Relaxed surfaces of Co3Al2Si (P4/mmm)

Miller indices refer to the conventional cell with roughly a = 2.8 Å, c = 8.5 Å. A slab's termination, or an adsorbate's site, needn't be the most stable one. Unless it was free, the lattice is the bulk crystal's, which may come from another functional.

A (103) slab (12 Al, 18 Co and 6 Si atoms, net moment 9.6 μB), relaxed in r2SCAN:
36
Lattice="2.7932 0 0 0 11.9209 0 0 0 24.1132" pbc="T T F"
Al 1.397 5.993 7.011
Al 1.397 10.06 7.039
Si 1.397 2.05 7.139
Co 0 3.908 7.07
Co 0 8.032 7.06
Co 0 0.178 7.255
Al 1.397 4.044 9.04
Al 1.397 8.053 9.026
Si 1.397 0.094 9.094
Co 0 2.001 9.098
Co 0 6.041 9.071
Co 0 10.111 9.185
Co 0 0.027 11.026
Co 0 4.069 11.048
Al 1.397 6.078 11.044
Al 1.397 2.072 11.086
Co 0 8.129 11.118
Si 1.397 10.035 11.075
Al 1.397 4.099 13.027
Si 1.397 8.057 13.038
Co 0 9.963 12.995
Al 1.397 0.093 13.069
Co 0 2.102 13.065
Co 0 6.144 13.087
Co 0 7.981 14.929
Co 0 0.13 15.042
Co 0 4.17 15.015
Si 1.397 6.077 15.02
Al 1.397 2.127 15.073
Al 1.397 10.039 15.087
Co 0 5.993 16.858
Co 0 2.263 17.044
Si 1.397 4.121 16.974
Al 1.397 0.178 17.102
Al 1.397 8.032 17.074
Co 0 10.06 17.053

A (110) slab (12 Al, 18 Co and 6 Si atoms, net moment 5.8 μB), relaxed in r2SCAN:
36
Lattice="3.9502 0 0 0 8.4788 0 0 0 23.8954" pbc="T T F"
Al 1.975 1.478 6.934
Si 1.975 4.239 6.898
Al 1.975 7.001 6.934
Co 0 0 6.998
Co 0 2.993 7.139
Co 0 5.486 7.139
Co 1.975 0 8.994
Al 0 1.414 8.951
Co 1.975 2.934 9.022
Si 0 4.239 9.021
Co 1.975 5.545 9.022
Al 0 7.065 8.951
Co 0 0 10.962
Al 1.975 1.416 10.955
Co 0 2.927 10.96
Si 1.975 4.239 10.97
Co 0 5.552 10.96
Al 1.975 7.063 10.955
Co 1.975 0 12.934
Al 0 1.416 12.941
Co 1.975 2.927 12.936
Si 0 4.239 12.925
Co 1.975 5.552 12.936
Al 0 7.063 12.941
Co 0 0 14.902
Al 1.975 1.414 14.944
Co 0 2.934 14.873
Si 1.975 4.239 14.874
Co 0 5.545 14.873
Al 1.975 7.065 14.944
Co 1.975 2.993 16.756
Co 1.975 5.486 16.756
Co 1.975 0 16.897
Al 0 1.478 16.962
Si 0 4.239 16.998
Al 0 7.001 16.962

A (102) slab (20 Al, 30 Co and 10 Si atoms, net moment 16 μB), relaxed in r2SCAN:
60
Lattice="5.5864 0 0 0 10.1537 0 0 0 25.6822" pbc="T T F"
Si 1.397 2.643 7.228
Co 2.847 0.926 7.584
Co 5.533 0.926 7.584
Al 4.19 9.022 7.739
Al 1.397 9.109 7.746
Co 0.024 7.133 8.189
Co 2.769 7.133 8.189
Al 1.397 5.145 8.445
Al 4.19 5.179 8.465
Co 2.808 3.152 8.943
Co 5.572 3.152 8.943
Si 1.397 1.239 9.384
Si 4.19 1.299 9.359
Co 0 9.545 9.842
Co 2.793 9.545 9.842
Al 1.397 7.516 10.102
Al 4.19 7.507 10.089
Co 0.003 5.54 10.489
Co 2.79 5.54 10.489
Al 1.397 3.59 10.88
Al 4.19 3.602 10.905
Co 0 1.563 11.259
Co 2.794 1.563 11.259
Si 1.397 9.853 11.689
Si 4.19 9.857 11.685
Co 2.795 7.987 12.117
Co 5.584 7.987 12.117
Al 1.397 5.958 12.434
Al 4.19 5.959 12.436
Co 0 4.007 12.841
Co 2.793 4.007 12.841
Al 1.397 2.054 13.246
Al 4.19 2.055 13.248
Co 0.002 0.027 13.565
Co 2.791 0.027 13.565
Si 1.397 8.31 13.997
Si 4.19 8.314 13.993
Co 0 6.45 14.424
Co 2.793 6.45 14.424
Al 1.397 4.411 14.777
Al 4.19 4.423 14.802
Co 2.796 2.474 15.193
Co 5.583 2.474 15.193
Al 1.397 0.506 15.593
Al 4.19 0.497 15.58
Co 0 8.622 15.841
Co 2.794 8.622 15.841
Si 1.397 6.715 16.323
Si 4.19 6.774 16.298
Co 0.015 4.862 16.739
Co 2.778 4.862 16.739
Al 1.397 2.834 17.217
Al 4.19 2.868 17.237
Co 2.817 0.88 17.493
Co 5.562 0.88 17.493
Al 1.397 9.145 17.943
Al 4.19 9.058 17.936
Co 0.053 7.088 18.098
Co 2.74 7.088 18.098
Si 4.19 5.371 18.454

A (111) slab (24 Al, 36 Co and 12 Si atoms, net moment 14.7 μB), relaxed in r2SCAN:
72
Lattice="7.9003 0 0 1.9751 8.7058 0 0 0 25.5615" pbc="T T F"
Co 7.898 0.206 7.142
Al 2.083 1.533 7.323
Al 5.821 1.543 7.325
Co 7.903 2.84 7.801
Co 3.951 2.961 7.883
Si 1.964 4.149 7.882
Si 5.935 4.16 7.882
Co 7.89 5.307 8.366
Co 3.964 5.367 8.389
Al 1.968 6.789 8.485
Al 5.934 6.875 8.491
Co 3.893 8.26 8.87
Co 7.962 8.254 8.853
Al 3.954 0.902 9.169
Al 7.897 0.989 9.345
Co 1.985 2.4 9.655
Co 5.917 2.418 9.662
Si 7.897 3.679 9.922
Si 3.955 3.699 9.977
Co 1.973 4.946 10.221
Co 5.929 4.968 10.226
Al 3.949 6.444 10.514
Al 7.901 6.436 10.491
Co 5.926 7.806 10.826
Co 1.974 7.792 10.86
Al 5.918 0.471 11.143
Al 1.982 0.472 11.154
Co 3.95 1.954 11.525
Co 7.901 1.977 11.553
Si 1.978 3.228 11.827
Si 5.923 3.243 11.836
Co 3.95 4.525 12.134
Co 7.901 4.528 12.115
Al 1.974 5.982 12.463
Al 5.926 5.989 12.462
Co 3.954 7.363 12.786
Co 7.897 7.36 12.776
Al 3.949 0.029 13.099
Al 7.901 0.036 13.098
Co 1.975 1.489 13.446
Co 5.925 1.492 13.428
Si 3.952 2.774 13.726
Si 7.897 2.789 13.735
Co 1.975 4.041 14.008
Co 5.925 4.063 14.037
Al 3.957 5.546 14.418
Al 7.894 5.546 14.407
Co 1.976 6.932 14.702
Co 5.925 6.917 14.736
Al 7.901 8.279 15.047
Al 3.949 8.288 15.07
Co 3.946 1.049 15.335
Co 7.902 1.072 15.34
Si 1.978 2.339 15.639
Si 5.92 2.318 15.585
Co 3.958 3.599 15.9
Co 7.89 3.618 15.906
Al 1.979 5.029 16.216
Al 5.921 5.115 16.392
Co 3.889 6.469 16.709
Co 7.957 6.463 16.692
Al 5.917 7.848 17.071
Al 1.982 7.934 17.076
Co 1.986 0.71 17.196
Co 5.911 0.65 17.173
Si 3.94 1.857 17.68
Si 7.911 1.868 17.68
Co 5.925 3.057 17.678
Co 1.972 3.178 17.76
Al 4.054 4.474 18.236
Al 7.792 4.485 18.239
Co 1.977 5.811 18.419
